Relaxed point defects in BaGa4O7 (C2/c)

Each is one defect in a periodic cell, named by the atoms that it adds and removes. Nearby atoms may have rearranged, and its site needn't be the most stable one. Unless it was free, the lattice is the bulk crystal's, which may come from another functional.

O in place of one Ga atom (Ba8Ga31O57, charge -2, atomic moments summing to 0.9 μB), loosely relaxed in r2SCAN:
96
Lattice="-1.4555 9.4102 5.6001 -1.4555 -9.4102 5.6001 12.2077 0 5.5943" pbc="T T T"
Ba -0.141 1.617 1.414
O 0.734 -0.585 2.59
O 1.559 -4.05 3.478
O 0.782 2.631 3.743
Ga 4.129 -0.511 3.988
O 5.853 0.155 4.047
Ba -0.775 -1.633 4.203
O -0.345 1.989 4.177
Ga 7.444 -0.637 4.323
Ga 0.475 -5.335 4.381
Ga 0.473 4.332 4.516
O 3.903 -2.21 4.616
O 3.292 0.836 4.876
O 10.702 -0.411 5.316
O 3.672 -4.975 5.404
O 3.606 4.424 5.414
O 0.12 0.215 5.886
O 7.845 -0.552 6.155
O 0.835 -5.45 6.261
O 0.792 3.98 6.319
O 0.435 6.763 6.331
O 0.296 -2.588 6.541
O 6.876 2.273 6.547
Ga 3.43 0.602 6.672
Ga 2.632 -5.576 6.786
Ga 9.615 -0.803 6.75
Ba -1.567 1.793 6.843
Ga 2.599 3.793 6.817
Ba 4.867 -2.877 7.043
O 5.067 -0.23 6.969
Ga 6.675 0.571 7.129
Ba 4.835 6.51 7.082
Ga 0.61 8.456 7.101
Ga -0.249 -4.167 7.164
Ga 0.613 -0.888 7.185
Ga -0.233 5.341 7.218
Ga 7.245 -5.521 7.311
Ga 7.231 3.888 7.299
O 3.227 -7.178 7.405
O 9.934 -2.4 7.539
O 3.174 2.215 7.495
O 2.427 -0.656 7.703
O 2.39 8.749 7.691
O 9.01 -5.221 7.882
O 8.989 4.221 7.876
O 9.896 0.454 8.058
O 2.943 -4.439 8.209
O 2.926 4.974 8.211
O 6.122 -5.131 8.709
O -0.37 -0.463 8.691
O 6.149 4.301 8.728
O 7.109 0.497 8.958
O 0.126 -4.036 9.052
O -0.557 2.467 9.275
O 6.193 7.082 9.326
O 6.138 -2.336 9.357
Ga 2.789 -0.579 9.545
Ga 8.866 0.83 9.512
Ga 1.912 -3.827 9.593
Ga 1.894 5.589 9.594
Ga 9.465 -5.332 9.709
Ga 9.418 4.113 9.707
Ba -2.411 -1.771 9.762
O 4.402 0.214 9.773
Ba 4.034 -6.606 9.898
O 11.07 -4.508 9.919
Ga 5.99 -0.637 9.946
Ga -0.074 0.836 9.95
Ba 4.15 2.871 9.875
O 11.014 4.97 9.883
Ga 6.478 -3.963 10.098
Ga 6.521 5.48 10.113
O 2.495 -2.231 10.231
O 9.316 -7.031 10.29
O 9.084 2.452 10.304
O 1.722 0.67 10.499
O 8.246 -4.261 10.675
O 8.283 5.255 10.694
O 9.239 -0.345 10.882
O -1.115 0.288 11.329
O 5.379 -4.353 11.517
O 5.417 5.062 11.52
O 6.429 -0.555 11.779
O 5.457 2.271 12.153
Ga 8.213 -0.793 12.32
Ga 2.031 0.561 12.377
Ga 8.739 -4.13 12.484
O 3.658 -0.242 12.501
Ga 8.715 5.339 12.535
O 10.335 -4.964 12.717
Ga 5.259 0.575 12.735
O 10.346 4.558 12.696
O 8.608 -2.419 13.04
O 8.586 0.349 13.732
O 5.715 0.481 14.557
Ga 7.473 0.781 15.131

O in place of one Ga atom (Ba8Ga31O57, charge -4, atomic moments summing to 0.8 μB), loosely relaxed in r2SCAN:
96
Lattice="-1.4555 9.4102 5.6001 -1.4555 -9.4102 5.6001 12.2077 0 5.5943" pbc="T T T"
Ga 2.024 -0.836 1.587
Ba -0.194 1.752 1.704
O 0.797 -0.483 2.829
Ga 4.17 -0.542 4.02
O 5.89 0.126 4.111
Ga 0.509 -5.326 4.246
Ba -0.847 -1.793 4.203
Ga 0.277 4.082 4.193
Ga 7.497 -0.681 4.336
O -1.018 2.71 4.313
O 3.93 -2.252 4.607
O 3.27 0.761 4.922
O 10.723 -0.416 5.349
O 3.705 -4.976 5.402
O 3.654 4.448 5.401
O 0.278 0.095 5.938
O 0.901 -5.423 6.038
O 0.834 4.026 6.111
O 7.881 -0.598 6.174
O 0.324 6.919 6.419
O 0.266 -2.749 6.564
O 6.766 2.193 6.608
Ga 3.443 0.568 6.72
Ba -1.564 1.828 6.747
Ga 2.58 3.784 6.729
Ga 2.587 -5.576 6.765
Ga 9.654 -0.834 6.778
O 5.046 -0.316 7.002
Ba 4.845 -2.971 7.099
Ga 6.669 0.472 7.14
Ga -0.155 5.317 7.073
Ba 4.914 6.435 7.082
Ga -0.195 -4.414 7.347
Ga 0.669 -1.149 7.29
O 3.288 -7.152 7.379
Ga 7.292 -5.503 7.384
Ga 7.256 3.788 7.359
O 10.02 -2.448 7.522
O 3.122 2.2 7.476
O 2.441 -0.723 7.745
O 2.379 8.799 7.732
O 9.011 4.005 7.89
O 9.011 -5.228 8.035
O 2.791 -4.412 8.193
O 9.905 0.361 8.162
O 2.941 4.935 8.162
O -0.047 -5.956 8.473
O -0.393 -0.348 8.562
O 6.097 -5.111 8.738
O 6.139 4.299 8.739
O 7.146 0.269 8.935
O 0.163 5.34 8.944
O -0.069 -3.553 9.234
O -0.514 2.457 9.152
O 10.939 5.149 9.251
O 6.259 7.034 9.359
O 11.13 -4.52 9.484
O 5.967 -2.401 9.486
Ga 1.713 -3.811 9.61
Ga 2.797 -0.621 9.602
Ga 8.833 0.805 9.581
Ga 1.92 5.553 9.557
Ba -2.342 -1.772 9.745
O 4.385 0.235 9.789
Ga 9.608 3.843 9.764
Ba 4.01 -6.57 9.899
Ga -0.104 0.867 9.941
Ba 4.187 2.9 9.882
Ga 9.537 -5.244 10.026
Ga 5.946 -0.675 9.991
Ga 6.645 5.414 10.148
Ga 6.496 -4.01 10.184
O 2.534 -2.273 10.26
O 9.365 -7.015 10.42
O 8.567 2.407 10.37
O 1.685 0.624 10.514
O 8.375 5.13 10.733
O 8.219 -4.181 10.817
O 9.325 -0.359 10.958
O -1.12 0.371 11.371
O 5.361 -4.48 11.556
O 5.484 5.065 11.559
O 6.444 -0.467 11.791
O 10.344 -4.836 12.15
O 5.356 2.312 12.229
Ga 8.213 -0.748 12.365
Ga 2.047 0.567 12.389
O 10.43 4.539 12.379
O 3.671 -0.253 12.541
Ga 8.741 5.229 12.603
Ga 8.786 -4.131 12.814
Ga 5.262 0.608 12.789
O 8.455 -2.366 13.106
O 8.591 0.433 13.749
O 5.755 0.484 14.603
Ga 7.529 0.825 15.203

Ba in place of one O atom (Ba9Ga32O55, charge +4), loosely relaxed in r2SCAN:
96
Lattice="-1.4555 9.4102 5.6001 -1.4555 -9.4102 5.6001 12.2077 0 5.5943" pbc="T T T"
Ga 1.952 -0.873 1.628
O 3.717 -0.683 2.183
O 0.883 -0.299 3.014
O 0.869 2.5 3.601
O -0.945 4.862 3.902
Ga 4.048 -0.685 4.042
Ba -1.028 -1.716 4.096
O 5.71 0.017 4.217
Ga 0.478 -5.304 4.362
Ga 7.375 -0.679 4.354
Ga 1.26 0.892 4.389
Ga 0.687 4.123 4.352
O 3.668 -2.319 4.702
O 3.012 0.593 4.97
O 3.823 -5.115 5.3
O 10.516 -0.293 5.381
O 3.918 4.229 5.389
O 0.14 0.45 5.784
O 0.988 -5.175 6.201
O 7.688 -0.722 6.223
O 0.998 4.169 6.173
O 6.933 2.144 6.496
O -0.013 6.952 6.511
Ga 2.774 -5.736 6.616
O 0.168 -2.365 6.564
Ba 5.107 -2.891 6.841
Ga 9.46 -0.893 6.763
Ga 3.375 0.562 6.829
Ga 2.746 3.824 6.784
Ba -1.778 -4.077 6.99
O 4.975 -0.254 7.015
Ba 11.795 1.599 6.999
O -1.801 4.486 6.953
Ga -0.182 5.287 7.149
Ba 4.995 6.513 7.097
Ga 7.338 -5.602 7.175
Ga 0.47 -0.636 7.218
Ga 6.608 0.486 7.182
Ga 1.203 -3.635 7.267
Ga 7.306 3.66 7.337
O 3.106 -7.249 7.479
O 10.01 -2.477 7.459
O 3.08 2.205 7.494
O 9.107 4.191 7.739
O 9.098 -5.291 7.768
O 2.242 -0.631 7.786
O 2.831 -4.23 7.947
O 3.036 5.04 8.138
O 9.847 0.259 8.165
O 6.17 -5.162 8.56
O -0.683 -0.323 8.595
O 6.269 4.32 8.643
O 6.94 -8.786 9.033
O 0.342 -4.051 8.974
O 7.021 0.525 9.019
O 0.141 5.259 9.002
O 6.011 -2.288 9.274
O 6.347 7.115 9.285
O -0.739 2.431 9.394
Ga 1.934 5.473 9.527
Ga 9.381 -5.293 9.598
Ga 2.669 -0.626 9.63
Ga 8.793 0.807 9.564
Ga 9.589 4.108 9.597
Ga 2.079 -3.933 9.743
Ba 4.321 -6.784 9.772
Ga 6.535 -3.909 9.804
O 4.257 0.214 9.818
Ba 4.323 2.849 9.772
O 11.008 -4.55 10.049
Ga 5.849 -0.623 9.967
Ga -0.292 0.789 10.031
Ga 6.684 5.493 10.024
O 9.279 2.449 10.178
O 2.58 -2.309 10.291
O 9.136 -6.901 10.366
O 8.487 5.307 10.53
O 8.287 -4.027 10.551
O 1.474 0.48 10.586
O 9.185 -0.302 10.998
O -1.363 0.28 11.431
O 5.609 5.024 11.421
O 5.806 -4.254 11.597
O 6.271 -0.656 11.817
O 5.497 2.19 12.087
Ga 7.448 -3.684 12.268
Ga 8.048 -0.656 12.376
Ga 1.913 0.484 12.413
Ga 8.783 5.286 12.393
O 3.544 -0.255 12.619
Ba 10.346 1.844 12.597
Ga 5.148 0.561 12.762
O 8.427 -2.384 12.994
O 8.359 0.425 13.816
Ga 7.246 0.9 15.203
Ba 9.518 -1.728 15.497

Ga in place of one O atom (Ba8Ga33O55, charge +1), loosely relaxed in r2SCAN:
96
Lattice="-1.4555 9.4102 5.6001 -1.4555 -9.4102 5.6001 12.2077 0 5.5943" pbc="T T T"
Ga 1.71 -0.637 1.831
O 3.513 -0.413 2.347
O 0.616 0.001 3.171
O -0.949 -4.463 3.992
O -0.867 4.686 3.985
Ga 3.959 -0.522 4.184
Ga 0.657 -5.259 4.28
O 5.607 0.251 4.313
Ga 7.215 -0.599 4.378
Ga 0.668 3.74 4.437
Ga 0.975 1.183 4.629
O 3.876 -2.241 4.715
O 2.757 0.59 5.102
O 4.031 -5.036 5.271
O 4.005 4.274 5.324
O 10.446 -0.299 5.457
O -0.084 0.397 5.961
O 0.173 -8.702 6.104
O 1.113 -5.141 6.124
O 1.169 4.465 6.134
O 7.552 -0.699 6.264
O 6.952 2.206 6.53
Ga 2.92 -5.35 6.651
O -1.709 -4.973 6.74
O -0.108 -2.418 6.689
Ga 2.869 3.982 6.747
O -0.23 7.187 6.711
Ga 9.343 -0.932 6.796
O -1.646 4.516 6.815
Ba 5.283 -2.856 6.915
Ga 3.234 0.657 6.916
Ba 5.277 6.516 6.9
O 4.853 -0.172 7.099
Ba 11.346 1.854 7.122
Ga -0.088 5.415 7.123
Ga 7.51 -5.573 7.174
Ga -0.156 -4.144 7.193
Ga 6.499 0.591 7.197
Ga 7.485 3.822 7.181
O 2.879 -7.12 7.316
Ga 0.298 -0.768 7.345
O 9.889 -2.525 7.468
O 3.105 2.351 7.521
Ga 0.86 -7.134 7.563
O 9.289 3.965 7.697
O 2.069 -0.468 7.88
O 3.271 -4.344 8.131
O 3.299 5.159 8.116
O 9.611 0.216 8.216
O 6.445 -5.004 8.552
O 6.466 4.415 8.574
O -0.79 -0.388 8.801
O 0.382 -4.501 8.948
O 0.397 5.258 8.938
O 6.877 -8.741 9.094
O 6.826 0.671 9.085
O 6.212 -2.234 9.349
O -0.646 2.443 9.329
O 6.237 7.192 9.338
Ga 2.096 -3.997 9.531
Ga 2.167 5.569 9.492
Ga 9.652 -5.316 9.59
Ga 8.618 0.809 9.632
Ga 9.641 4.051 9.592
Ba 4.519 -6.515 9.723
Ga 2.563 -0.661 9.668
Ba 4.53 2.887 9.708
Ba 11.017 -1.753 9.862
O 4.155 0.172 9.946
Ga 6.76 -3.858 9.962
Ga 5.783 -0.617 10.015
Ga 6.791 5.574 9.975
Ga -0.333 0.831 10.102
O 9.252 -6.971 10.212
O 9.221 2.418 10.239
O 2.402 -2.357 10.253
O 8.543 -4.07 10.49
O 8.598 5.36 10.495
O 1.399 0.416 10.681
O 8.963 -0.352 11.02
O 5.731 -4.45 11.359
O 5.76 5.001 11.375
O 6.137 -0.695 11.892
O 5.468 2.226 12.145
Ga 8.879 -4.147 12.36
Ga 7.933 -0.929 12.412
Ga 8.915 5.284 12.4
Ga 1.842 0.521 12.479
Ba 10.139 1.818 12.709
O 3.46 -0.19 12.786
Ga 5.103 0.596 12.815
O 8.424 -2.557 13.071
O 7.854 3.982 13.301
O 8.257 0.201 13.834
Ga 7.221 0.813 15.209
Ba 9.465 -1.938 15.441

Ga in place of one O atom (Ba8Ga33O55, charge +3), loosely relaxed in r2SCAN:
96
Lattice="-1.4555 9.4102 5.6001 -1.4555 -9.4102 5.6001 12.2077 0 5.5943" pbc="T T T"
Ga 1.778 -0.743 1.653
O 3.532 -0.473 2.301
O 0.691 -0.423 3.098
O 0.663 2.382 3.698
Ga 3.901 -0.603 4.124
Ga 0.682 4.114 4.176
O 5.566 0.051 4.339
Ga 7.232 -0.676 4.434
O -0.982 -4.58 4.454
Ga 1.02 0.789 4.458
O -0.958 4.885 4.499
O 3.429 -2.293 4.969
O 2.77 0.508 5.105
O 4.021 4.371 5.204
O 3.758 -5.096 5.279
O 10.391 -0.339 5.409
O -0.1 0.296 5.854
O 1.196 4.253 6.011
O 7.574 -0.751 6.313
O 0.007 7.103 6.393
Ga 2.444 -5.474 6.543
O 0.539 -2.498 6.482
O 7.015 2.166 6.523
Ga 2.408 -2.401 6.59
Ga 2.917 4.006 6.669
Ga 9.384 -0.918 6.817
Ga -0.047 5.371 6.795
Ga 0.132 -4.456 6.865
Ba 5.642 -2.898 6.894
Ga 3.369 0.693 6.878
Ba 5.276 6.526 6.916
O -1.634 -4.862 7.149
O 4.911 -0.231 7.08
Ba 11.575 1.776 7.064
Ga 6.545 0.577 7.22
Ga 7.531 3.782 7.209
Ga 7.54 -5.684 7.254
Ga 0.296 -0.756 7.28
O -1.673 4.518 7.263
O 3.053 -6.966 7.435
O 9.899 -2.54 7.491
O 3.204 2.374 7.456
O 2.994 -3.768 7.732
O 2.209 -0.712 7.69
O 9.34 4.019 7.754
O 3.208 5.186 8.117
O 9.696 0.222 8.232
O 6.465 -5.013 8.59
O 6.468 4.336 8.59
O -0.729 -0.411 8.706
O 0.327 5.32 8.72
O 0.403 -4.239 8.81
O 6.794 -8.805 9.099
O 6.854 0.635 9.086
Ga -1.051 4.155 9.12
O -0.709 2.4 9.196
O 6.192 -2.272 9.368
O 6.096 7.064 9.44
Ga 2.074 -3.835 9.475
Ga 1.998 5.431 9.473
Ga 8.644 0.825 9.602
Ga 9.674 4.07 9.616
Ba 4.528 -6.596 9.734
Ga 9.588 -5.35 9.666
Ga 2.564 -0.582 9.729
O 4.169 0.223 9.818
Ba 4.441 2.902 9.795
Ba 10.888 -1.829 9.853
Ga 6.757 -3.879 10.035
Ga 5.774 -0.627 9.994
Ga 6.805 5.47 9.989
Ga -0.394 0.838 10.07
O 9.194 2.447 10.239
O 9.1 -6.965 10.277
O 2.411 -2.265 10.294
O 8.564 -4.045 10.553
O 1.374 0.554 10.629
O 8.601 5.335 10.557
O 8.932 -0.336 11.015
O 5.728 -4.479 11.409
O 5.833 4.855 11.415
O -1.468 0.485 11.501
O 6.056 -0.756 11.881
O 5.521 2.15 12.171
Ga 8.938 -4.12 12.412
Ga 7.863 -0.914 12.389
Ga 8.859 5.259 12.416
Ga 1.764 0.698 12.499
Ba 10.072 1.686 12.605
O 3.365 -0.146 12.666
Ga 5.03 0.548 12.815
O 8.488 -2.496 13.041
O 7.886 3.957 13.383
O 8.156 0.257 13.797
Ga 7.141 0.823 15.215
Ba 9.414 -1.782 15.422

Ga in place of one O atom (Ba8Ga33O55, charge +5), loosely relaxed in r2SCAN:
96
Lattice="-1.4555 9.4102 5.6001 -1.4555 -9.4102 5.6001 12.2077 0 5.5943" pbc="T T T"
Ba -0.275 1.727 1.377
Ga 2.028 -0.894 1.641
O 0.98 -0.303 3.021
O -0.785 4.841 3.122
O 1.33 -4.081 3.628
O 0.942 2.468 3.685
Ba -0.962 -1.74 4.026
Ga 4.093 -0.684 4.026
O 5.793 -0.066 4.095
Ga 7.486 -0.675 4.327
Ga 0.651 4.126 4.272
Ga 1.327 0.843 4.423
Ga 0.287 -5.276 4.659
O 3.599 -2.286 4.688
O 3.101 0.617 4.974
O 10.64 -0.336 5.316
O 3.738 -5.061 5.378
O 3.861 4.228 5.553
O 0.213 0.216 5.767
O 7.786 -0.596 6.181
O 0.749 4.086 6.152
O 0.929 -5.304 6.417
O 6.819 2.22 6.494
O -0.017 6.907 6.613
Ga 2.774 -5.704 6.746
Ga 9.559 -0.855 6.701
Ba 5.082 -2.868 6.785
Ga 2.539 3.766 6.795
O -0.264 -2.586 6.917
O 5.024 -0.214 6.936
Ga 3.381 0.535 6.86
Ba -1.728 1.852 6.985
Ga 7.323 -5.586 7.22
Ga 6.657 0.534 7.165
Ga 0.469 -0.722 7.293
Ga 7.106 3.782 7.277
Ga -0.253 5.266 7.301
Ba 4.775 6.568 7.314
O 10.013 -2.475 7.381
O 3.119 -7.273 7.493
Ga 0.95 -3.842 7.545
O 2.883 2.144 7.522
O 8.932 4.2 7.642
O 2.365 8.684 7.743
O 2.265 -0.765 7.787
O 9.074 -5.25 7.885
O 2.728 -4.221 8.069
O 10.003 0.269 8.099
O 2.673 5.023 8.137
O 6.006 -5.176 8.495
O -0.625 -0.199 8.623
O 6.139 4.349 8.675
O 7.155 0.539 8.986
O 5.912 -2.243 9.187
O 0.366 -3.946 9.313
Ga 9.665 4.13 9.333
O 6.487 7.109 9.284
Ga 8.952 0.862 9.471
Ga 2.762 -0.628 9.647
O -0.937 2.5 9.567
Ga 1.732 5.491 9.625
Ga 9.275 -5.283 9.744
Ga 6.303 -3.89 9.732
O 4.339 0.27 9.702
Ba 4.197 -6.84 9.813
Ba 4.207 2.871 9.81
Ga 2.163 -3.888 9.918
Ba -2.52 -1.717 9.89
Ga 5.929 -0.586 9.912
O 9.662 2.478 10.01
Ga 6.752 5.475 10.026
Ga -0.235 0.88 10.082
O 9.197 -6.973 10.302
O 8.08 -4.014 10.374
O 2.696 -2.269 10.415
O 8.605 5.205 10.473
O 1.556 0.543 10.552
O 10.74 -4.553 10.846
O 9.34 -0.226 10.923
O -1.281 0.234 11.437
O 5.714 5.079 11.473
O 5.702 -4.125 11.584
O 6.43 -0.668 11.756
Ga 7.487 -3.755 12.116
O 5.569 2.211 12.054
Ga 8.221 -0.678 12.258
Ga 1.999 0.491 12.391
Ga 8.729 5.253 12.384
O 3.65 -0.235 12.488
Ga 10.352 -3.647 12.565
O 8.796 -2.564 12.679
Ga 5.261 0.555 12.706
O 10.318 4.485 12.811
O 8.499 0.262 13.779
O 5.598 0.586 14.563
Ga 7.36 0.827 15.131

Ga in place of one O atom (Ba8Ga33O55, charge -1), relaxed in r2SCAN:
96
Lattice="-1.4555 9.4102 5.6001 -1.4555 -9.4102 5.6001 12.2077 0 5.5943" pbc="T T T"
Ba -0.319 1.872 1.402
Ga 1.975 -0.727 1.637
O 3.758 -0.459 2.201
O 0.889 -0.223 3.021
O 1.595 -3.96 3.368
Ga 2.398 2.742 3.437
Ga 4.269 -0.765 3.998
O 4.519 -2.549 4.147
Ba -0.987 -1.715 4.152
Ga 0.432 4.087 4.168
Ga 0.505 -5.184 4.335
Ga 7.415 -0.57 4.335
O 5.767 0.231 4.307
Ga 1.525 0.785 4.536
O 3.375 4.045 5.031
O 2.957 -0.344 5.228
O 10.7 -0.3 5.33
O 3.577 -4.973 5.379
O 0.265 0.366 5.853
O 0.843 -5.165 6.168
O 7.834 -0.497 6.174
O 0.726 4.059 6.156
O -0.018 -2.376 6.492
O 0.139 7.046 6.524
O 6.835 2.289 6.561
Ga 2.475 3.607 6.622
Ga 9.599 -0.759 6.723
Ga 2.56 -5.578 6.876
Ba 4.92 -2.971 6.942
Ga 3.443 0.329 6.903
Ba -1.661 1.883 6.953
Ga -0.228 5.37 7.097
O 3.7 -7.019 7.189
Ga -0.272 -4.025 7.187
Ga 0.524 -0.818 7.249
O 5.111 -0.321 7.184
Ga 6.672 0.601 7.164
Ba 4.782 6.451 7.25
Ga 7.27 -5.55 7.265
O 3.128 2.051 7.312
Ga 7.205 3.921 7.281
O 9.967 -2.372 7.464
O 8.969 4.23 7.838
O 9.016 -5.212 7.852
O 2.289 -0.767 7.928
O 2.887 4.708 8.035
O 9.923 0.427 8.111
O 2.982 -4.275 8.167
O -0.528 -0.213 8.631
O 6.19 -5.07 8.672
O 6.107 4.352 8.693
O 0.018 -3.686 9.034
O 7.084 0.559 9.01
O 6.107 -2.295 9.303
O -0.543 2.563 9.33
O 6.251 7.158 9.359
Ga 1.824 -3.823 9.519
Ga 8.853 0.851 9.545
Ga 1.951 5.433 9.456
Ga 9.449 -5.243 9.699
O 11.071 -4.427 9.691
Ga 9.432 4.17 9.679
O 11.036 5.011 9.714
Ba 4.287 -6.499 9.795
Ba -2.401 -1.748 9.752
Ga 2.686 -0.717 9.759
Ga 5.921 -0.617 9.924
O 4.274 0.164 9.918
Ba 4.065 2.843 9.877
Ga -0.17 0.925 10.039
Ga 6.481 -3.889 10.078
Ga 6.504 5.511 10.09
O 9.309 2.464 10.242
O 9.28 -6.942 10.289
O 2.414 -2.369 10.449
O 1.579 0.545 10.623
O 8.248 -4.144 10.651
O 8.254 5.236 10.667
O 9.246 -0.305 10.931
O -1.261 0.447 11.437
O 5.349 -4.358 11.461
O 5.413 5.014 11.472
O 6.381 -0.561 11.764
O 5.5 2.242 12.101
Ga 8.152 -0.753 12.332
O 10.326 -4.86 12.499
Ga 8.697 -4.057 12.49
Ga 2.054 0.637 12.456
O 10.349 4.576 12.537
Ga 8.713 5.341 12.5
O 3.612 -0.284 12.719
Ga 5.225 0.571 12.725
O 8.543 -2.365 13.074
O 8.498 0.438 13.71
O 5.64 0.595 14.582
Ga 7.421 0.86 15.13

Ga in place of one O atom (Ba8Ga33O55, charge -3), relaxed in r2SCAN:
96
Lattice="-1.4555 9.4102 5.6001 -1.4555 -9.4102 5.6001 12.2077 0 5.5943" pbc="T T T"
Ba -0.286 1.826 1.391
Ga 1.971 -0.814 1.6
O 3.761 -0.495 2.148
O 0.815 -0.532 2.975
O 1.571 -3.953 3.401
Ga 2.335 2.665 3.425
Ga 4.237 -0.74 3.97
O 4.472 -2.519 4.215
Ba -1.083 -1.796 4.201
Ga 0.538 4.055 4.222
Ga 7.386 -0.567 4.326
O 5.748 0.249 4.272
Ga 0.499 -5.18 4.372
Ga 1.37 0.716 4.351
O 2.891 -0.274 5.145
O 10.695 -0.376 5.314
O 3.566 -4.953 5.454
O 3.816 4.579 5.525
O 0.187 0.316 5.77
O 0.847 -5.149 6.197
O 7.823 -0.487 6.165
O 0.77 4.007 6.215
O 0.236 6.955 6.444
O -0.068 -2.405 6.538
O 6.871 2.305 6.561
Ga 2.594 3.649 6.567
Ga 9.585 -0.787 6.718
Ga 3.429 0.392 6.798
Ba -1.638 1.879 6.929
Ga 2.543 -5.598 6.95
Ba 4.89 -2.972 6.965
O 5.088 -0.315 7.105
Ga 6.644 0.612 7.144
Ga -0.185 5.328 7.119
Ga 0.519 -0.816 7.197
Ba 4.699 6.45 7.209
O 3.734 -7.009 7.262
Ga 7.256 -5.549 7.265
Ga -0.257 -4.058 7.278
O 3.245 2.094 7.327
Ga 7.223 3.942 7.287
O 9.88 -2.41 7.474
O 9.023 -5.262 7.825
O 9.004 4.211 7.831
O 2.279 -0.688 7.853
O 9.914 0.405 8.103
O 2.849 4.656 8.146
O 2.976 -4.272 8.221
O -0.521 -0.184 8.586
O 6.188 -5.062 8.678
O 6.13 4.348 8.704
O 7.072 0.565 8.989
O 0.043 -3.637 9.098
O 6.137 -2.274 9.293
O -0.624 2.558 9.344
O 6.242 7.16 9.361
Ga 8.84 0.854 9.526
Ga 1.926 5.435 9.514
Ga 1.85 -3.832 9.633
Ga 9.443 -5.298 9.671
O 11.05 -4.471 9.683
Ba -2.328 -1.808 9.713
Ga 2.673 -0.611 9.686
Ga 9.481 4.166 9.671
O 11.095 4.961 9.74
Ba 4.177 -6.422 9.866
Ga 5.909 -0.602 9.922
O 4.29 0.218 9.878
Ba 4.047 2.879 9.872
Ga -0.191 0.927 10.032
Ga 6.509 -3.874 10.067
Ga 6.518 5.516 10.089
O 9.28 2.464 10.24
O 9.243 -6.984 10.292
O 2.406 -2.23 10.378
O 8.286 -4.138 10.612
O 1.584 0.655 10.594
O 8.283 5.245 10.646
O 9.2 -0.304 10.92
O -1.294 0.347 11.384
O 5.44 -4.296 11.498
O 5.427 5.038 11.482
O 6.36 -0.556 11.765
O 5.51 2.246 12.092
Ga 8.13 -0.758 12.333
Ga 2.038 0.669 12.448
O 10.336 -4.874 12.502
Ga 8.713 -4.074 12.458
O 10.358 4.576 12.541
Ga 8.715 5.321 12.489
O 3.596 -0.262 12.687
Ga 5.2 0.586 12.723
O 8.533 -2.381 13.049
O 8.506 0.42 13.709
O 5.643 0.568 14.571
Ga 7.42 0.805 15.135

Ga in place of one O atom (Ba8Ga33O55, charge +2, atomic moments summing to 0.7 μB), loosely relaxed in r2SCAN:
96
Lattice="-1.4555 9.4102 5.6001 -1.4555 -9.4102 5.6001 12.2077 0 5.5943" pbc="T T T"
Ga 1.727 -0.625 1.856
O 3.513 -0.405 2.373
O 0.607 0.038 3.141
O -0.954 -4.464 4.024
O -0.853 4.67 3.982
Ga 0.647 -5.264 4.247
Ga 3.979 -0.537 4.208
O 5.618 0.245 4.326
Ga 7.233 -0.595 4.385
Ga 0.681 3.731 4.42
Ga 1.014 1.156 4.623
O 3.873 -2.258 4.727
O 2.769 0.572 5.114
O 3.996 -5.066 5.246
O 4.013 4.264 5.316
O 10.447 -0.295 5.479
O -0.068 0.405 5.954
O 1.167 4.444 6.118
O 0.255 -8.554 6.171
O 1.055 -5.316 6.175
O 7.544 -0.714 6.273
O 6.977 2.197 6.532
Ga 2.938 -5.321 6.659
O -0.046 -2.425 6.672
Ga 2.879 3.977 6.739
O -0.155 7.223 6.668
O -1.719 -4.98 6.757
Ga 9.331 -0.948 6.8
O -1.635 4.545 6.822
Ba 5.32 -2.838 6.914
Ga 3.243 0.658 6.932
Ba 5.283 6.525 6.895
O 4.859 -0.171 7.113
Ba 11.208 1.853 7.147
Ga -0.073 5.439 7.107
Ga 7.514 -5.57 7.174
Ga -0.187 -4.129 7.202
Ga 6.505 0.589 7.204
Ga 7.48 3.824 7.178
Ga 0.825 -7.068 7.289
O 2.734 -7.114 7.325
Ga 0.306 -0.762 7.347
O 9.905 -2.531 7.47
O 3.104 2.354 7.525
O 9.285 3.97 7.697
O 2.063 -0.449 7.899
O 3.283 -4.329 8.126
O 3.289 5.171 8.097
O 9.581 0.178 8.241
O 6.444 -4.999 8.547
O 6.46 4.425 8.565
O -0.79 -0.41 8.816
O 0.428 -4.595 8.9
O 0.385 5.275 8.941
O 6.884 -8.728 9.105
O 6.807 0.686 9.098
O -0.635 2.439 9.314
O 6.251 7.201 9.332
O 6.211 -2.228 9.354
Ga 2.108 -4.004 9.534
Ga 2.17 5.569 9.477
Ga 9.644 -5.322 9.585
Ga 8.595 0.806 9.647
Ga 9.641 4.057 9.59
Ba 4.542 -6.522 9.748
Ga 2.558 -0.668 9.682
Ba 4.549 2.875 9.7
Ba 10.983 -1.753 9.862
Ga 6.756 -3.855 9.959
Ga 5.776 -0.614 10.022
O 4.144 0.163 9.969
Ga 6.792 5.578 9.97
Ga -0.301 0.835 10.064
O 9.276 -6.974 10.225
O 9.26 2.408 10.216
O 2.357 -2.362 10.26
O 8.544 -4.067 10.479
O 8.603 5.362 10.489
O 1.396 0.421 10.708
O 8.962 -0.338 11.042
O 5.726 -4.453 11.353
O 5.766 5.001 11.371
O 6.126 -0.698 11.903
O 5.465 2.233 12.144
Ga 8.862 -4.153 12.343
Ga 7.92 -0.93 12.42
Ga 8.911 5.281 12.393
Ga 1.833 0.516 12.509
Ba 10.122 1.822 12.704
O 3.458 -0.151 12.809
Ga 5.116 0.607 12.827
O 8.441 -2.559 13.058
O 7.865 3.972 13.296
O 8.259 0.187 13.851
Ga 7.229 0.813 15.223
Ba 9.411 -1.95 15.445
